Relaxed structures: P-6c2 BaTiSi3O9(0001) on P-3m1 La2O3(0001)

2 cells of BaTiSi3O9(0001) on 6 of La2O3(0001), with [1-210] along [1-100]; the film is strained by +2.5% and +2.5% in the plane and −1.9% along its normal. The learned potential PET-MAD placed the film on the substrate, for up to three pairs of terminations. DFT then relaxed up to 6 Å on each side of the interface, with the rest of the substrate held and the rest of the film rigid, and the same atoms of each slab alone.

The interface (8 Ba, 36 La, 126 O, 24 Si and 8 Ti atoms), relaxed in r2SCAN+rVV10:
202
Lattice="0 6.7967 0 -11.7723 0 0 0 0 50.4" pbc="T T F"
O -7.849 2.262 6.784
O -3.925 2.262 6.784
O -0.001 2.262 6.784
O -9.812 5.66 6.784
O -5.888 5.66 6.784
O -1.963 5.66 6.784
La -9.813 1.127 7.412
La -5.889 1.127 7.412
La -1.965 1.127 7.412
La -7.851 4.525 7.412
La -3.927 4.525 7.412
La -0.003 4.525 7.412
O -11.77 0.007 8.947
O -7.846 0.007 8.947
O -3.922 0.007 8.947
O -9.808 3.405 8.947
O -5.883 3.405 8.947
O -1.959 3.405 8.947
La -7.851 2.263 10.441
La -3.927 2.263 10.441
La -0.003 2.263 10.441
La -9.813 5.662 10.441
La -5.889 5.662 10.441
La -1.965 5.662 10.441
O -9.808 1.134 11.114
O -5.884 1.134 11.114
O -1.96 1.134 11.114
O -11.77 4.532 11.114
O -7.846 4.532 11.114
O -3.922 4.532 11.114
O -7.848 2.266 12.88
O -3.924 2.266 12.88
O 0 2.266 12.88
O -9.81 5.664 12.88
O -5.886 5.664 12.88
O -1.962 5.664 12.88
La -9.81 1.133 13.538
La -5.886 1.133 13.538
La -1.962 1.133 13.538
La -7.848 4.531 13.538
La -3.924 4.531 13.538
La 0 4.531 13.538
O -7.848 0 15.029
O -3.924 0 15.029
O 0 0 15.029
O -9.81 3.398 15.029
O -5.886 3.398 15.029
O -1.962 3.398 15.029
La -7.848 2.266 16.519
La -3.924 2.266 16.519
La 0 2.266 16.519
La -9.81 5.664 16.519
La -5.886 5.664 16.519
La -1.962 5.664 16.519
O -9.81 1.133 17.178
O -5.886 1.133 17.178
O -1.962 1.133 17.178
O -7.848 4.531 17.178
O -3.924 4.531 17.178
O 0 4.531 17.178
O -1.919 5.72 18.902
O -3.907 2.185 19.022
O -0.106 2.249 18.96
O -9.739 5.663 18.972
O -7.796 2.288 19.125
O -5.954 5.707 19.111
La -9.922 1.156 19.648
La -11.761 4.55 19.642
La -7.881 4.532 19.643
La -3.838 4.543 19.649
La -5.822 1.149 19.745
La -1.964 1.073 19.656
O -3.865 6.366 21.202
O -11.618 6.598 21.203
O -10.289 3.295 21.281
O -1.642 3.93 21.304
O -5.1 3.606 21.396
O -8.713 0.496 21.506
O -7.821 4.54 22.134
O -2.043 1.29 22.236
O -6.044 1.083 22.309
La -1.969 5.82 22.648
La -0.17 2.365 22.695
La -5.778 5.55 22.669
La -9.788 5.696 22.679
La -7.994 2.269 22.818
La -4.052 2.175 22.884
O -11.595 0.065 24.078
O -2.151 3.745 24.11
O -10.038 3.104 24.157
O -5.552 3.641 24.237
O -3.969 6.473 24.158
O -8.43 0.25 24.252
Si -4.64 0.017 25.577
Si -7.638 0.542 25.602
O -7.146 2.125 25.584
Si -5.678 2.887 25.64
Si -10.526 3.457 25.647
Si -1.709 4.027 25.631
Si -11.531 6.302 25.588
O -6.247 6.44 25.566
O -4.555 1.67 25.67
O -10.409 5.103 25.722
O -0.353 3.1 25.83
O -1.233 5.594 25.84
O -11.305 0.562 26.772
O -2.749 3.622 26.785
O -8.458 0.228 26.945
O -9.681 2.817 26.85
O -5.564 3.821 26.933
O -3.913 6.186 26.858
Ti -9.866 1.185 27.931
Ba -2.022 1.158 27.913
Ti -4.024 4.556 27.942
Ba -7.945 4.581 28.038
O -11.3 1.981 29.01
O -8.492 2.017 29.032
O -3.978 2.934 29.021
O -5.425 5.366 29.026
O -2.601 5.38 29.008
O -9.898 6.35 29.014
O -7.077 0.113 30.346
O -4.505 0.743 30.347
Si -7.649 1.659 30.347
Si -4.706 2.389 30.349
O -6.33 2.664 30.347
Si -11.436 2.869 30.348
O -1.19 3.511 30.346
O -10.391 4.142 30.347
Si -1.763 5.058 30.347
Si -10.593 5.787 30.349
O -0.443 6.062 30.347
Si -5.55 6.268 30.348
O -11.328 1.958 31.672
O -8.488 2.022 31.673
O -3.97 2.937 31.672
O -5.441 5.356 31.672
O -2.602 5.421 31.673
O -9.856 6.335 31.672
Ti -9.891 1.173 32.748
Ba -2.04 1.172 32.746
Ba -7.926 4.57 32.746
Ti -4.005 4.571 32.748
O -8.497 0.324 33.827
O -11.326 0.384 33.824
O -9.853 2.81 33.823
O -2.611 3.722 33.827
O -5.44 3.783 33.824
O -3.967 6.209 33.823
Si -7.651 0.686 35.149
O -4.49 1.604 35.149
O -7.072 2.228 35.147
Si -5.543 2.871 35.147
O -0.441 3.088 35.145
Si -10.588 3.359 35.147
Si -1.764 4.084 35.149
O -10.376 5.003 35.149
O -1.186 5.626 35.147
Si -11.429 6.269 35.147
O -6.327 6.487 35.145
Si -4.702 6.758 35.147
O -8.493 0.322 36.473
O -11.326 0.383 36.472
O -9.853 2.808 36.47
O -2.607 3.721 36.473
O -5.44 3.782 36.472
O -3.967 6.206 36.47
Ti -9.892 1.173 37.548
Ti -4.006 4.571 37.548
Ba -2.041 1.175 37.552
Ba -7.927 4.574 37.552
O -11.399 1.942 38.634
O -3.869 2.959 38.614
O -5.479 5.286 38.559
O -8.586 2.049 38.681
O -2.662 5.43 38.718
O -9.849 6.4 38.694
O -4.49 0.718 39.69
O -6.312 2.674 39.715
O -7.049 0.107 39.798
Si -4.709 2.338 39.822
O -10.416 4.139 39.81
Si -7.579 1.646 39.861
Si -11.487 2.912 39.906
Si -5.514 6.24 39.857
O -1.235 3.539 40.019
Si -10.618 5.76 39.954
O -0.458 6.069 39.969
Si -1.817 5.104 40.058
O -5.361 5.439 41.212
O -8.205 1.97 41.331
O -11.292 2.099 41.305
O -4.14 2.735 41.265
O -2.572 5.478 41.427
O -9.927 6.198 41.359
Ti -9.791 1.171 42.006
Ba -2.043 1.357 42.163
Ba -7.296 4.427 42.431
Ti -3.859 4.231 42.458
O -2.609 3.371 43.31
O -9.754 1.209 43.644
O -5.221 4.317 43.57

The strained slab of P-6c2 BaTiSi3O9(0001) alone (8 Ba, 72 O, 24 Si and 8 Ti atoms), relaxed in r2SCAN+rVV10:
112
Lattice="0 6.7967 0 -11.7723 0 0 0 0 32" pbc="T T F"
O -11.183 1.534 6.535
O -9.1 6.747 6.547
O -3.406 5.518 6.57
O -10.55 4.72 6.813
O -7.082 1.845 7.023
O -0.996 3.508 6.964
O -6.294 6.182 7.016
O -4.475 1.259 7.082
Si -11.099 3.132 7.129
Si -10.794 6.511 7.054
O -0.898 6.165 7.154
Si -7.722 0.296 7.325
Si -1.923 4.886 7.283
Si -4.643 6.358 7.316
Si -5.634 2.276 7.535
O -5.424 3.539 8.399
O -10.8 0.075 8.648
O -10.302 2.776 8.557
O -2.577 4.231 8.632
O -8.08 0.308 8.89
O -4.309 6.259 8.867
Ba -1.636 1.465 8.99
Ti -9.842 1.208 9.759
Ba -8.048 4.627 9.833
Ti -3.959 4.643 9.892
O -11.306 1.945 10.832
O -8.477 2.087 10.835
O -4.003 2.961 10.8
O -5.501 5.284 10.886
O -2.656 5.457 10.893
O -9.796 6.39 10.904
O -7.07 0.118 12.162
O -4.498 0.748 12.163
Si -7.642 1.664 12.163
Si -4.7 2.394 12.165
O -6.323 2.668 12.163
Si -11.429 2.874 12.164
O -1.184 3.516 12.162
O -10.384 4.146 12.163
Si -1.756 5.062 12.163
Si -10.586 5.792 12.165
O -0.437 6.067 12.163
Si -5.543 6.272 12.164
O -11.321 1.962 13.488
O -8.482 2.027 13.489
O -3.963 2.941 13.488
O -5.435 5.361 13.488
O -2.595 5.426 13.489
O -9.849 6.34 13.488
Ti -9.884 1.177 14.565
Ba -2.034 1.177 14.562
Ba -7.92 4.575 14.562
Ti -3.998 4.576 14.565
O -8.49 0.328 15.643
O -11.319 0.389 15.64
O -9.846 2.815 15.639
O -2.604 3.727 15.643
O -5.433 3.787 15.64
O -3.96 6.214 15.639
Si -7.644 0.691 16.965
O -4.483 1.609 16.965
O -7.065 2.233 16.963
Si -5.536 2.876 16.963
O -0.434 3.093 16.961
Si -10.581 3.364 16.963
Si -1.758 4.089 16.965
O -10.369 5.007 16.965
O -1.179 5.631 16.963
Si -11.422 6.274 16.963
O -6.32 6.492 16.961
Si -4.695 6.763 16.963
O -8.486 0.327 18.289
O -11.319 0.388 18.288
O -9.847 2.812 18.286
O -2.6 3.726 18.289
O -5.433 3.786 18.288
O -3.96 6.211 18.286
Ti -9.885 1.178 19.364
Ba -2.034 1.18 19.368
Ba -7.921 4.578 19.368
Ti -3.999 4.576 19.364
O -11.392 1.947 20.45
O -3.862 2.964 20.43
O -5.472 5.291 20.375
O -8.579 2.054 20.497
O -2.655 5.435 20.534
O -9.842 6.405 20.51
O -4.484 0.723 21.506
O -6.305 2.679 21.531
O -7.042 0.112 21.614
Si -4.702 2.343 21.638
O -10.409 4.144 21.626
Si -7.572 1.651 21.677
Si -11.48 2.917 21.723
Si -5.507 6.245 21.673
O -1.228 3.544 21.835
Si -10.611 5.764 21.77
O -0.451 6.074 21.785
Si -1.81 5.108 21.874
O -5.354 5.443 23.028
O -8.198 1.974 23.147
O -11.286 2.104 23.121
O -4.133 2.74 23.081
O -2.566 5.483 23.243
O -9.92 6.203 23.175
Ti -9.784 1.176 23.822
Ba -2.037 1.362 23.98
Ba -7.29 4.432 24.247
Ti -3.852 4.236 24.273
O -2.603 3.376 25.126
O -5.214 4.322 25.386
O -9.748 1.214 25.46
